Relaxed structures from a DFT study of gaseous Zr(OMe)3; name: trimethoxozirconium

They can include metastable forms and fragments. An ion may have rearranged or come apart. Learned potentials proposed many of the starting structures.

The neutral form of Zr(OMe)3 (3 C, 9 H, 3 O and 1 Zr atoms, doublet), relaxed in ωB97X-D3(BJ):
16
pbc="F F F"
Zr -0.001 -0.007 0.005
C -3.139 -0.945 0.601
O -1.821 -0.563 0.338
H -3.536 -0.41 1.482
H -3.195 -2.03 0.802
H -3.789 -0.72 -0.263
C 1.474 -0.847 -2.858
O 0.867 -0.482 -1.654
H 1.594 0.034 -3.514
H 0.867 -1.598 -3.394
H 2.475 -1.278 -2.675
C 1.664 1.794 2.255
O 0.952 1.032 1.326
H 1.88 1.2 3.161
H 1.083 2.683 2.558
H 2.625 2.137 1.83

The cation of Zr(OMe)3 (3 C, 9 H, 3 O and 1 Zr atoms, charge +1, singlet), relaxed in ωB97X-D3(BJ):
16
pbc="F F F"
Zr -0.22 0.8 -0.528
C -3.008 -0.628 0.465
O -1.872 0.077 -0.026
H -3.015 -1.647 0.051
H -3.919 -0.098 0.152
H -2.967 -0.67 1.563
C 1.506 -1.276 -2.401
O 0.75 -0.3 -1.692
H 1.684 -0.913 -3.424
H 0.943 -2.22 -2.44
H 2.469 -1.434 -1.894
C 1.566 1.675 2.089
O 0.793 1.407 0.924
H 1.713 0.741 2.651
H 1.035 2.403 2.72
H 2.543 2.083 1.792

The anion of Zr(OMe)3 (3 C, 9 H, 3 O and 1 Zr atoms, charge -1, singlet), relaxed in ωB97X-D3(BJ):
16
pbc="F F F"
Zr -0.008 -0.005 -0.001
C -3.153 -0.941 0.602
O -1.853 -0.569 0.329
H -3.53 -0.459 1.527
H -3.238 -2.039 0.742
H -3.838 -0.656 -0.223
C 1.493 -0.851 -2.857
O 0.873 -0.489 -1.68
H 1.536 -0.002 -3.569
H 0.956 -1.681 -3.362
H 2.534 -1.192 -2.68
C 1.662 1.794 2.256
O 0.952 1.045 1.342
H 1.894 1.206 3.167
H 1.094 2.693 2.573
H 2.627 2.146 1.834
